Relaxed structures: Cmcm Pd3S(111) on P-6m2 WC(10-11)

2 cells of Pd3S(111) on 6 of WC(10-11), with [01-1] along [11-2-3]; the film is strained by −0.8% and −4.5% in the plane and +3.4% along its normal. The learned potential PET-MAD placed the film on the substrate, for up to three pairs of terminations. DFT then relaxed up to 6 Å on each side of the interface, with the rest of the substrate held and the rest of the film rigid, and the same atoms of each slab alone.

The interface (42 C, 48 Pd, 16 S and 42 W atoms), relaxed in r2SCAN+rVV10:
148
Lattice="-2.9049 7.5774 0 -8.7147 0 0 0 0 40.32" pbc="T T F"
C -8.717 2.945 6.818
C -5.812 2.945 6.818
C -2.908 2.945 6.818
C -10.17 6.734 6.818
C -7.265 6.734 6.818
C -4.36 6.734 6.818
W -7.26 1.397 7.104
W -4.355 1.397 7.104
W -1.45 1.397 7.104
W -8.713 5.185 7.104
W -5.808 5.185 7.104
W -2.903 5.185 7.104
C -8.715 0.858 8.661
C -5.81 0.858 8.661
C -2.905 0.858 8.661
C -10.168 4.646 8.661
C -7.263 4.646 8.661
C -4.358 4.646 8.661
W -8.716 3.023 8.953
W -5.81 3.023 8.953
W -2.906 3.023 8.953
W -10.168 6.812 8.953
W -7.263 6.812 8.953
W -4.358 6.812 8.953
C -7.264 2.512 10.556
C -4.359 2.512 10.556
C -1.454 2.512 10.556
C -8.716 6.301 10.556
C -5.811 6.301 10.556
C -2.906 6.301 10.556
W -8.715 0.901 10.86
W -5.81 0.901 10.86
W -2.905 0.901 10.86
W -10.167 4.69 10.86
W -7.262 4.69 10.86
W -4.357 4.69 10.86
C -7.262 0.393 12.439
C -4.357 0.393 12.439
C -1.452 0.393 12.439
C -8.715 4.182 12.439
C -5.81 4.182 12.439
C -2.905 4.182 12.439
W -7.262 2.566 12.753
W -4.357 2.566 12.753
W -1.452 2.566 12.753
W -8.715 6.355 12.753
W -5.81 6.355 12.753
W -2.905 6.355 12.753
C -8.714 2.062 14.327
C -5.81 2.062 14.326
C -2.905 2.06 14.318
C -10.168 5.849 14.32
C -7.263 5.848 14.325
C -4.358 5.848 14.317
W -4.36 0.449 14.629
W -1.453 0.449 14.629
W -7.265 0.451 14.632
W -8.716 4.231 14.634
W -5.814 4.23 14.632
W -2.905 4.23 14.626
C -7.266 3.736 16.24
C -4.357 3.731 16.22
C -1.451 3.735 16.226
C -8.718 7.52 16.202
C -5.812 7.516 16.197
C -2.905 7.519 16.206
W -8.715 2.119 16.535
W -5.816 2.122 16.529
W -2.907 2.119 16.514
W -10.17 5.893 16.497
W -7.265 5.893 16.507
W -4.357 5.891 16.49
C -4.346 1.59 18.021
C -1.458 1.593 18.033
C -2.911 5.391 18.025
C -7.275 1.6 18.092
C -8.721 5.394 18.101
C -5.795 5.38 18.066
W -2.912 7.542 18.348
W -8.729 7.564 18.324
W -5.817 7.555 18.321
W -7.267 3.811 18.428
W -4.354 3.818 18.395
W -1.469 3.814 18.402
Pd -4.368 1.488 20.1
Pd -1.472 1.504 20.112
Pd -7.237 1.394 20.239
Pd -7.304 6.043 20.153
Pd -10.166 6.071 20.161
Pd -4.468 6.118 20.158
Pd -8.731 3.706 20.738
Pd -2.927 3.778 20.733
Pd -5.849 3.76 20.841
S -5.43 1.724 22.069
Pd -0.294 0.04 22.171
Pd -3.163 0.187 22.431
S -1.652 1.991 22.351
S -6.685 5.547 22.411
S -2.312 5.496 22.354
Pd -4.492 5.183 22.947
Pd -8.849 5.456 22.969
Pd -6.794 0.718 23.489
Pd -4.453 2.492 23.948
Pd -8.888 2.555 23.977
Pd -6.647 4.205 24.342
Pd -2.279 4.274 24.379
Pd -0.309 0.012 24.984
Pd -7.521 7.56 24.984
S -9.737 7.242 25.613
S -5.379 7.242 25.613
Pd -8.844 5.163 25.809
Pd -4.486 5.163 25.809
S -7.947 3.086 26.003
S -3.59 3.086 26.003
Pd -5.798 2.76 26.61
Pd -1.441 2.76 26.61
Pd -6.692 6.067 27.261
Pd -2.335 6.067 27.261
Pd -5.901 0.158 27.654
Pd -1.544 0.158 27.654
Pd -8.014 1.827 28.047
Pd -3.657 1.827 28.047
Pd -8.889 5.123 28.657
Pd -4.531 5.123 28.657
S -6.747 4.864 29.271
S -2.389 4.864 29.271
Pd -5.843 2.788 29.47
Pd -1.486 2.788 29.47
S -5.028 0.678 29.721
S -0.67 0.678 29.721
Pd -7.25 0.551 30.415
Pd -2.893 0.551 30.415
Pd -8.041 3.704 30.941
Pd -3.683 3.704 30.941
Pd -10.176 5.487 31.246
Pd -5.819 5.487 31.246
Pd -8.013 7.182 31.85
Pd -3.656 7.182 31.85
Pd -5.845 2.721 32.363
Pd -1.487 2.721 32.363
S -8.046 2.764 33.107
S -3.689 2.764 33.107
Pd -7.365 0.59 33.267
Pd -3.007 0.59 33.267
S -9.455 6.022 33.424
S -5.098 6.022 33.424
Pd -7.322 4.988 33.494
Pd -2.964 4.988 33.494

The strained slab of Cmcm Pd3S(111) alone (48 Pd and 16 S atoms), relaxed in r2SCAN+rVV10:
64
Lattice="-2.9049 7.5774 0 -8.7147 0 0 0 0 26.88" pbc="T T F"
Pd -7.533 5.28 6.812
Pd -3.175 5.275 6.815
Pd -9.716 3.881 7.289
Pd -5.364 3.88 7.286
Pd -9.649 6.806 7.35
Pd -5.29 6.804 7.349
Pd -7.568 2.29 7.812
Pd -3.21 2.297 7.814
S -5.431 1.911 8.445
S -1.074 1.911 8.445
S -6.503 5.361 8.822
S -2.145 5.361 8.825
Pd -7.435 7.464 8.751
Pd -3.08 7.463 8.754
Pd -8.73 5.181 9.602
Pd -4.374 5.178 9.601
Pd -6.738 0.826 10.137
Pd -2.381 0.826 10.137
Pd -8.842 2.494 10.502
Pd -4.486 2.494 10.503
Pd -6.596 4.146 10.908
Pd -2.238 4.146 10.908
Pd -7.512 7.492 11.601
Pd -3.154 7.493 11.602
S -9.719 7.16 12.183
S -5.361 7.16 12.183
Pd -8.826 5.082 12.38
Pd -4.468 5.082 12.38
S -7.929 3.005 12.573
S -3.572 3.005 12.573
Pd -5.78 2.679 13.181
Pd -1.423 2.679 13.181
Pd -6.674 5.986 13.832
Pd -2.317 5.986 13.832
Pd -5.883 0.077 14.225
Pd -1.526 0.077 14.225
Pd -7.996 1.746 14.617
Pd -3.639 1.746 14.617
Pd -8.871 5.042 15.228
Pd -4.514 5.042 15.228
S -6.729 4.783 15.842
S -2.371 4.783 15.842
Pd -5.825 2.707 16.041
Pd -1.468 2.707 16.041
S -5.01 0.597 16.292
S -0.652 0.597 16.292
Pd -7.232 0.47 16.986
Pd -2.875 0.47 16.986
Pd -8.023 3.623 17.512
Pd -3.665 3.623 17.512
Pd -10.158 5.406 17.817
Pd -5.801 5.406 17.817
Pd -7.995 7.101 18.421
Pd -3.638 7.101 18.421
Pd -5.827 2.64 18.934
Pd -1.47 2.64 18.934
S -8.029 2.682 19.677
S -3.671 2.682 19.677
Pd -7.347 0.509 19.837
Pd -2.99 0.509 19.837
S -9.437 5.941 19.995
S -5.08 5.941 19.995
Pd -7.304 4.907 20.065
Pd -2.947 4.907 20.065

The interface (42 C, 48 Pd, 16 S and 42 W atoms), relaxed in r2SCAN+rVV10:
148
Lattice="-2.9049 7.5774 0 -8.7147 0 0 0 0 40.32" pbc="T T F"
C -8.717 2.945 6.799
C -5.812 2.945 6.799
C -2.908 2.945 6.799
C -10.17 6.734 6.799
C -7.265 6.734 6.799
C -4.36 6.734 6.799
W -7.26 1.397 7.085
W -4.355 1.397 7.085
W -1.45 1.397 7.085
W -8.713 5.185 7.085
W -5.808 5.185 7.085
W -2.903 5.185 7.085
C -8.715 0.858 8.641
C -5.81 0.858 8.641
C -2.905 0.858 8.641
C -10.168 4.646 8.641
C -7.263 4.646 8.641
C -4.358 4.646 8.641
W -8.716 3.023 8.934
W -5.81 3.023 8.934
W -2.906 3.023 8.934
W -10.168 6.812 8.934
W -7.263 6.812 8.934
W -4.358 6.812 8.934
C -7.264 2.512 10.537
C -4.359 2.512 10.537
C -1.454 2.512 10.537
C -8.716 6.301 10.537
C -5.811 6.301 10.537
C -2.906 6.301 10.537
W -8.715 0.901 10.841
W -5.81 0.901 10.841
W -2.905 0.901 10.841
W -10.167 4.69 10.841
W -7.262 4.69 10.841
W -4.357 4.69 10.841
C -7.262 0.393 12.42
C -4.357 0.393 12.42
C -1.452 0.393 12.42
C -8.715 4.182 12.42
C -5.81 4.182 12.42
C -2.905 4.182 12.42
W -7.262 2.566 12.733
W -4.357 2.566 12.733
W -1.452 2.566 12.733
W -8.715 6.355 12.733
W -5.81 6.355 12.733
W -2.905 6.355 12.733
C -8.716 2.062 14.303
C -5.81 2.061 14.299
C -2.904 2.058 14.305
C -7.265 5.848 14.308
C -10.168 5.854 14.304
C -4.356 5.852 14.303
W -7.261 0.445 14.609
W -4.358 0.444 14.612
W -1.458 0.447 14.611
W -8.715 4.236 14.613
W -5.812 4.238 14.609
W -2.905 4.234 14.611
C -7.269 3.739 16.179
C -4.344 3.736 16.173
C -1.464 3.739 16.203
C -8.718 7.527 16.211
C -5.823 7.528 16.182
C -2.899 7.526 16.195
W -8.716 2.108 16.495
W -5.81 2.107 16.478
W -2.914 2.101 16.513
W -10.165 5.902 16.499
W -7.273 5.908 16.517
W -4.351 5.903 16.5
C -7.254 1.616 17.97
C -1.45 1.575 18.008
C -8.72 5.385 18.046
C -5.809 5.393 18.022
C -2.89 5.42 18
C -4.374 1.598 18.064
W -7.25 3.767 18.348
W -4.388 3.786 18.327
W -1.478 3.815 18.35
W -11.61 7.564 18.349
W -5.82 0.051 18.395
W -5.767 7.564 18.391
Pd -1.345 1.69 20.117
Pd -5.755 5.251 20.142
Pd -5.819 2.312 20.166
S -3.118 3.389 20.293
Pd -8.929 5.268 20.31
S -10.119 7.303 20.435
S -8.114 3.107 20.526
S -5.806 7.477 20.81
Pd -3.599 6.861 21.153
Pd -7.933 7.551 21.418
Pd -2.343 4.617 21.999
Pd -6.814 4.125 22.266
Pd -4.445 2.798 22.445
Pd -9.199 2.775 22.561
Pd -6.98 1.192 22.736
Pd -2.546 0.932 22.853
Pd -8.902 5.501 23.33
Pd -4.582 5.408 23.4
S -6.729 5.669 24.096
S -2.341 5.661 24.084
Pd -4.749 0.197 24.282
Pd -0.324 0.155 24.278
S -5.61 2.28 24.343
S -1.279 2.182 24.566
Pd -7.735 2.54 25.093
Pd -3.431 2.526 25.103
Pd -9.769 6.811 25.723
Pd -5.411 6.811 25.723
Pd -7.655 5.143 26.116
Pd -3.298 5.143 26.116
Pd -9.899 3.473 26.508
Pd -5.542 3.473 26.508
Pd -4.649 0.167 27.161
Pd -0.291 0.167 27.161
S -6.799 0.493 27.766
S -2.442 0.493 27.766
Pd -7.692 2.571 27.963
Pd -3.335 2.571 27.963
S -8.589 4.648 28.156
S -4.231 4.648 28.156
Pd -6.371 4.963 28.733
Pd -2.014 4.963 28.733
Pd -5.463 1.64 29.43
Pd -1.106 1.64 29.43
Pd -10.627 7.53 29.833
Pd -6.269 7.53 29.833
Pd -8.51 5.862 30.177
Pd -4.153 5.862 30.177
Pd -7.603 2.64 30.735
Pd -3.246 2.64 30.735
S -9.733 2.842 31.526
S -5.376 2.842 31.526
Pd -6.312 4.93 31.606
Pd -1.955 4.93 31.606
S -7.222 6.952 31.902
S -2.864 6.952 31.902
Pd -9.36 7.301 32.494
Pd -5.003 7.301 32.494
Pd -8.605 1.358 33.03
Pd -4.248 1.358 33.03
Pd -8.527 4.259 33.018
Pd -4.17 4.259 33.018
Pd -6.422 2.735 33.525
Pd -2.065 2.735 33.525

The strained slab of Cmcm Pd3S(111) alone (48 Pd and 16 S atoms), relaxed in r2SCAN+rVV10:
64
Lattice="-2.9049 7.5774 0 -8.7147 0 0 0 0 26.88" pbc="T T F"
Pd -1.839 2.348 6.79
Pd -6.188 2.389 6.77
S -8.33 3.323 6.917
S -3.966 3.313 6.903
S -6.901 0.094 7.218
S -2.546 0.071 7.232
Pd -9.072 5.485 7.204
Pd -4.739 5.463 7.198
Pd -4.72 0.118 8.014
Pd -0.36 0.082 8.019
Pd -6.849 4.441 8.544
Pd -2.486 4.457 8.524
Pd -9.041 2.797 9.063
Pd -4.67 2.799 9.057
Pd -6.918 1.046 9.394
Pd -2.558 1.029 9.406
Pd -8.976 5.387 10.024
Pd -4.616 5.39 10.021
S -6.765 5.62 10.638
S -2.408 5.619 10.637
Pd -4.71 0.143 10.877
Pd -0.347 0.143 10.88
S -5.607 2.23 11.065
S -1.251 2.226 11.073
Pd -7.756 2.526 11.675
Pd -3.401 2.526 11.675
Pd -9.782 6.796 12.304
Pd -5.425 6.796 12.304
Pd -7.669 5.128 12.697
Pd -3.311 5.128 12.697
Pd -9.913 3.459 13.089
Pd -5.556 3.459 13.089
Pd -4.662 0.153 13.742
Pd -0.305 0.153 13.742
S -6.813 0.478 14.347
S -2.455 0.478 14.347
Pd -7.706 2.557 14.544
Pd -3.349 2.557 14.544
S -8.602 4.634 14.738
S -4.245 4.634 14.738
Pd -6.385 4.948 15.314
Pd -2.027 4.948 15.314
Pd -5.477 1.626 16.011
Pd -1.12 1.626 16.011
Pd -10.64 7.515 16.414
Pd -6.283 7.515 16.414
Pd -8.524 5.847 16.758
Pd -4.166 5.847 16.758
Pd -7.617 2.626 17.316
Pd -3.259 2.626 17.316
S -9.747 2.828 18.108
S -5.39 2.828 18.108
Pd -6.326 4.915 18.187
Pd -1.968 4.915 18.187
S -7.235 6.937 18.483
S -2.878 6.937 18.483
Pd -9.374 7.287 19.075
Pd -5.017 7.287 19.075
Pd -8.619 1.343 19.611
Pd -4.262 1.343 19.611
Pd -8.541 4.245 19.599
Pd -4.184 4.245 19.599
Pd -6.436 2.721 20.106
Pd -2.079 2.721 20.106
